Relaxed structures: P63/mmc Mg(0001) on Pm-3m LaB6(111)

13 cells of Mg(0001) on 4 of LaB6(111), with [2-750] along [10-1]; the film is strained by +3.6% and +3.6% in the plane and −1.6% along its normal. The learned potential PET-MAD placed the film on the substrate, for up to three pairs of terminations. DFT then relaxed up to 6 Å on each side of the interface, with the rest of the substrate held and the rest of the film rigid, and the same atoms of each slab alone.

The interface (B120La20Mg65), relaxed in r2SCAN+rVV10:
205
Lattice="11.7318 0 0 -5.8659 10.16 0 0 0 35.84" pbc="T T F"
B 0.809 0.465 6.581
B 5.06 0.463 6.586
B 6.675 0.465 6.581
B 10.926 0.463 6.586
B 2.936 4.149 6.583
B 8.802 4.149 6.583
B -2.124 5.545 6.581
B 2.127 5.543 6.586
B 3.742 5.545 6.581
B 7.993 5.543 6.586
B 0.003 9.229 6.583
B 5.869 9.229 6.583
La -0.007 3.385 6.992
La 5.859 3.385 6.992
La -2.94 8.465 6.992
La 2.926 8.465 6.992
B 2.072 1.197 7.313
B 3.797 1.196 7.314
B 7.938 1.197 7.313
B 9.663 1.196 7.314
B 2.934 2.686 7.309
B 8.8 2.686 7.309
B -0.861 6.277 7.313
B 0.864 6.276 7.314
B 5.005 6.277 7.313
B 6.73 6.276 7.314
B 0.001 7.766 7.309
B 5.867 7.766 7.309
B 2.933 0.692 8.795
B 8.799 0.692 8.795
B 2.064 2.196 8.792
B 3.801 2.195 8.794
B 7.93 2.196 8.792
B 9.666 2.195 8.794
B 0 5.772 8.795
B 5.866 5.772 8.795
B -0.869 7.276 8.792
B 0.868 7.275 8.794
B 4.997 7.276 8.792
B 6.733 7.275 8.794
La -2.93 5.074 9.349
La 2.936 5.074 9.349
La -5.863 10.154 9.349
La 0.003 10.154 9.349
B -0.881 2.88 9.769
B 0.879 2.88 9.768
B 4.985 2.88 9.769
B 6.745 2.88 9.768
B -0.002 4.404 9.77
B 5.864 4.404 9.77
B -3.814 7.96 9.769
B -2.054 7.96 9.768
B 2.052 7.96 9.769
B 3.812 7.96 9.768
B -2.935 9.484 9.77
B 2.931 9.484 9.77
B 0 2.37 11.214
B 5.866 2.37 11.214
B -0.881 3.895 11.214
B 0.881 3.895 11.214
B 4.985 3.895 11.214
B 6.746 3.895 11.214
B -2.933 7.45 11.214
B 2.933 7.45 11.214
B -3.814 8.975 11.214
B -2.052 8.975 11.214
B 2.052 8.975 11.214
B 3.813 8.975 11.214
La 2.933 1.693 11.692
La 8.799 1.693 11.692
La 0 6.773 11.692
La 5.866 6.773 11.692
B -0.001 1.016 12.175
B 5.863 1.015 12.18
B -2.049 4.572 12.181
B 2.053 4.576 12.178
B 3.813 4.575 12.18
B 7.922 4.568 12.18
B -2.926 6.093 12.177
B 2.931 6.099 12.181
B -0.881 9.647 12.18
B 0.876 9.648 12.179
B 4.987 9.649 12.174
B -4.986 9.653 12.174
B 0.878 0.509 13.609
B 4.977 0.507 13.614
B 6.746 0.503 13.611
B 10.853 0.503 13.606
B 2.932 4.065 13.611
B 8.806 4.053 13.617
B -2.047 5.589 13.622
B 2.048 5.588 13.618
B 3.82 5.595 13.617
B 7.923 5.588 13.607
B 0.003 9.136 13.621
B 5.871 9.145 13.609
La 5.867 3.387 14.138
La -0.007 3.396 14.167
La -2.915 8.472 14.158
La 2.933 8.456 14.167
B 2.037 1.188 14.583
B 3.793 1.183 14.577
B 7.927 1.161 14.574
B 9.686 1.165 14.585
B 2.91 2.712 14.573
B 8.81 2.687 14.578
B 0.874 6.249 14.601
B -0.885 6.278 14.599
B 4.998 6.285 14.579
B 6.766 6.285 14.572
B 0.014 7.785 14.599
B 5.878 7.802 14.584
B 8.804 0.623 16.028
B 2.915 0.681 16.036
B 2.017 2.222 16.029
B 3.803 2.214 16.008
B 7.918 2.174 16.011
B 9.691 2.172 16.034
B 5.897 5.761 16.008
B 5.01 7.296 16.038
B 6.795 7.303 16.026
B -0.019 5.75 16.065
B -0.864 7.299 16.066
B 0.901 7.256 16.062
La 2.958 5.069 16.349
La 8.774 5.065 16.35
La 0 0.006 16.356
La 5.857 0.027 16.351
B 5.012 2.919 16.901
B 6.703 2.873 16.902
B 5.902 4.36 16.897
B -0.894 2.875 17.028
B -0.076 4.342 16.956
B 2.148 7.91 16.953
B 3.827 7.936 17.036
B -2.055 8.051 16.955
B -2.914 9.492 17.024
B 0.841 2.903 17.061
B -3.761 7.98 17.06
B 2.935 9.425 17.062
Mg 8.455 1.448 18.362
Mg 2.911 2.121 18.362
Mg 6.243 6.596 18.358
Mg 5.87 3.392 19.092
Mg 0.882 4.854 19.131
Mg -2.125 6.983 19.139
Mg 1.238 8.497 19.136
Mg -0.073 1.789 19.192
Mg 4.363 9.198 19.191
Mg -4.276 9.336 19.191
Mg -2.014 4 19.277
Mg 3.415 6.405 19.269
Mg -1.386 9.905 19.29
Mg 6.304 1.474 21.492
Mg 3.994 3.983 21.495
Mg 7.322 4.72 21.483
Mg 3.041 0.894 21.619
Mg 9.454 2.208 21.632
Mg 5.1 7.1 21.621
Mg 0.001 0.008 21.747
Mg 0.853 3.157 21.698
Mg -1.278 5.478 21.719
Mg 1.78 6.332 21.72
Mg -3.551 7.865 21.698
Mg -0.476 8.544 21.73
Mg 2.713 9.332 21.704
Mg 4.966 0.268 24.186
Mg 8.124 1.05 24.186
Mg -0.449 1.831 24.186
Mg 2.71 2.613 24.186
Mg 5.868 3.394 24.186
Mg 9.027 4.176 24.186
Mg 0.454 4.957 24.186
Mg 3.612 5.739 24.186
Mg 6.771 6.52 24.186
Mg -1.802 7.302 24.186
Mg 1.356 8.084 24.186
Mg 4.515 8.865 24.186
Mg -4.059 9.647 24.186
Mg 0.003 0.002 26.759
Mg 3.162 0.784 26.759
Mg 6.321 1.565 26.759
Mg 9.479 2.347 26.759
Mg 0.906 3.128 26.759
Mg 4.064 3.91 26.759
Mg 7.223 4.691 26.759
Mg -1.35 5.473 26.759
Mg 1.808 6.255 26.759
Mg 4.967 7.036 26.759
Mg -3.606 7.818 26.759
Mg -0.448 8.599 26.759
Mg 2.711 9.381 26.759
Mg 4.967 0.267 29.332
Mg 8.126 1.048 29.332
Mg -0.448 1.83 29.332
Mg 2.711 2.611 29.332
Mg 5.87 3.393 29.332
Mg 9.028 4.175 29.332
Mg 0.455 4.956 29.332
Mg 3.614 5.738 29.332
Mg 6.772 6.519 29.332
Mg -1.801 7.301 29.332
Mg 1.357 8.082 29.332
Mg 4.516 8.864 29.332
Mg -4.057 9.645 29.332

The strained slab of P63/mmc Mg(0001) alone (Mg65), relaxed in r2SCAN+rVV10:
65
Lattice="11.7318 0 0 -5.8659 10.16 0 0 0 24" pbc="T T F"
Mg 4.966 0.262 6.873
Mg 8.125 1.042 6.872
Mg -0.448 1.827 6.873
Mg 2.71 2.606 6.873
Mg 5.869 3.388 6.874
Mg 9.029 4.172 6.873
Mg 0.455 4.951 6.874
Mg 3.614 5.734 6.873
Mg 6.771 6.516 6.873
Mg -1.801 7.296 6.873
Mg 1.359 8.078 6.873
Mg 4.515 8.861 6.872
Mg -4.057 9.643 6.874
Mg 0.002 0.004 9.436
Mg 3.163 0.785 9.437
Mg 6.321 1.565 9.436
Mg 9.479 2.348 9.435
Mg 0.906 3.128 9.437
Mg 4.064 3.911 9.436
Mg 7.222 4.693 9.437
Mg -1.352 5.473 9.438
Mg 1.807 6.256 9.435
Mg 4.965 7.04 9.436
Mg -3.608 7.82 9.437
Mg -0.45 8.6 9.436
Mg 2.71 9.381 9.438
Mg 4.967 0.263 11.982
Mg 8.126 1.044 11.982
Mg -0.448 1.826 11.982
Mg 2.711 2.607 11.982
Mg 5.869 3.389 11.982
Mg 9.028 4.17 11.982
Mg 0.455 4.952 11.982
Mg 3.613 5.733 11.982
Mg 6.772 6.515 11.982
Mg -1.801 7.296 11.982
Mg 1.357 8.078 11.982
Mg 4.516 8.86 11.982
Mg -4.058 9.641 11.982
Mg 3.163 0.778 14.555
Mg 6.322 1.56 14.555
Mg 9.48 2.341 14.555
Mg 0.907 3.123 14.555
Mg 4.065 3.904 14.555
Mg 7.224 4.686 14.555
Mg -1.349 5.467 14.555
Mg 1.809 6.249 14.555
Mg 4.968 7.03 14.555
Mg -3.605 7.812 14.555
Mg -0.447 8.594 14.555
Mg 2.712 9.375 14.555
Mg -5.861 10.157 14.555
Mg 4.968 0.261 17.128
Mg 8.127 1.043 17.128
Mg -0.447 1.824 17.128
Mg 2.712 2.606 17.128
Mg 5.871 3.387 17.128
Mg 9.029 4.169 17.128
Mg 0.456 4.95 17.128
Mg 3.615 5.732 17.128
Mg 6.773 6.513 17.128
Mg -1.8 7.295 17.128
Mg 1.358 8.077 17.128
Mg 4.517 8.858 17.128
Mg -4.056 9.64 17.128
